Relaxed structures from a DFT study of BH2OH adsorbed on Ru(0001)

They can include metastable forms and reference structures, such as a clean host or a free molecule. Learned potentials proposed many of the starting structures, and made any amorphous part.

A slab (BH3ORu64), relaxed in rev-vdW-DF2 with the first 32 atoms held:
69
Lattice="10.8425 0 0 -5.4212 9.3898 0 0 0 22.5" pbc="T T F"
Ru 0 1.565 6
Ru 2.711 1.565 6
Ru 5.421 1.565 6
Ru 8.132 1.565 6
Ru -1.355 3.912 6
Ru 1.355 3.912 6
Ru 4.066 3.912 6
Ru 6.777 3.912 6
Ru -2.711 6.26 6
Ru 0 6.26 6
Ru 2.711 6.26 6
Ru 5.421 6.26 6
Ru -4.066 8.607 6
Ru -1.355 8.607 6
Ru 1.355 8.607 6
Ru 4.066 8.607 6
Ru 1.355 0.783 8.138
Ru 4.066 0.783 8.138
Ru 6.777 0.783 8.138
Ru 9.487 0.783 8.138
Ru 0 3.13 8.138
Ru 2.711 3.13 8.138
Ru 5.421 3.13 8.138
Ru 8.132 3.13 8.138
Ru -1.355 5.477 8.138
Ru 1.355 5.477 8.138
Ru 4.066 5.477 8.138
Ru 6.777 5.477 8.138
Ru -2.711 7.825 8.138
Ru 0 7.825 8.138
Ru 2.711 7.825 8.138
Ru 5.421 7.825 8.138
Ru 1.363 3.909 10.244
Ru 0.009 1.558 10.262
Ru 2.714 1.558 10.263
Ru 5.428 1.561 10.265
Ru 8.141 1.562 10.264
Ru -1.351 3.908 10.269
Ru 4.074 3.909 10.27
Ru 6.784 3.906 10.277
Ru -2.699 6.257 10.275
Ru 0.006 6.255 10.277
Ru 2.718 6.254 10.277
Ru 5.424 6.256 10.271
Ru -4.059 8.601 10.274
Ru -1.346 8.606 10.275
Ru 1.363 8.604 10.264
Ru 4.07 8.607 10.275
Ru 1.357 0.73 12.322
Ru 4.072 0.772 12.327
Ru 6.779 0.782 12.332
Ru 9.486 0.772 12.33
Ru 5.438 3.131 12.328
Ru 8.123 3.129 12.329
Ru -1.384 5.493 12.327
Ru 4.104 5.497 12.328
Ru 6.778 5.471 12.33
Ru -2.7 7.826 12.33
Ru -0.003 7.838 12.327
Ru 2.723 7.836 12.329
Ru 5.418 7.822 12.33
Ru -0.037 3.109 12.391
Ru 2.756 3.107 12.39
Ru 1.357 5.549 12.374
B 1.364 3.822 13.887
H 0.214 3.105 14.13
H 2.487 3.062 14.129
O 1.328 4.996 14.689
H 2.212 5.288 14.987

A slab (BH3ORu64), relaxed in rev-vdW-DF2 with the first 32 atoms held:
69
Lattice="10.8425 0 0 -5.4212 9.3898 0 0 0 22.5" pbc="T T F"
Ru 0 1.565 6
Ru 2.711 1.565 6
Ru 5.421 1.565 6
Ru 8.132 1.565 6
Ru -1.355 3.912 6
Ru 1.355 3.912 6
Ru 4.066 3.912 6
Ru 6.777 3.912 6
Ru -2.711 6.26 6
Ru 0 6.26 6
Ru 2.711 6.26 6
Ru 5.421 6.26 6
Ru -4.066 8.607 6
Ru -1.355 8.607 6
Ru 1.355 8.607 6
Ru 4.066 8.607 6
Ru 1.355 0.783 8.138
Ru 4.066 0.783 8.138
Ru 6.777 0.783 8.138
Ru 9.487 0.783 8.138
Ru 0 3.13 8.138
Ru 2.711 3.13 8.138
Ru 5.421 3.13 8.138
Ru 8.132 3.13 8.138
Ru -1.355 5.477 8.138
Ru 1.355 5.477 8.138
Ru 4.066 5.477 8.138
Ru 6.777 5.477 8.138
Ru -2.711 7.825 8.138
Ru 0 7.825 8.138
Ru 2.711 7.825 8.138
Ru 5.421 7.825 8.138
Ru 0.013 1.564 10.28
Ru 2.723 1.555 10.27
Ru 5.427 1.554 10.266
Ru 8.135 1.562 10.28
Ru -1.353 3.897 10.256
Ru 1.359 3.913 10.27
Ru 4.074 3.908 10.268
Ru 6.789 3.912 10.262
Ru -2.707 6.256 10.268
Ru 0.016 6.251 10.262
Ru 2.712 6.256 10.271
Ru 5.436 6.255 10.269
Ru -4.069 8.609 10.27
Ru -1.349 8.607 10.265
Ru 1.369 8.612 10.258
Ru 4.072 8.597 10.278
Ru 1.353 0.792 12.327
Ru 4.073 0.817 12.329
Ru 6.785 0.796 12.329
Ru 9.492 0.78 12.333
Ru 0.006 3.119 12.326
Ru 2.714 3.124 12.327
Ru 5.426 3.13 12.329
Ru 8.123 3.117 12.329
Ru 1.404 5.45 12.329
Ru 4.077 5.478 12.328
Ru 6.748 5.455 12.328
Ru 2.724 7.825 12.326
Ru 5.412 7.818 12.328
Ru -1.334 5.448 12.396
Ru 0.03 7.823 12.395
Ru -2.751 7.851 12.366
B -1.269 6.985 13.938
H -1.179 5.637 14.149
H -0.084 7.63 14.148
O -2.265 7.599 14.732
H -2.971 6.983 15.01
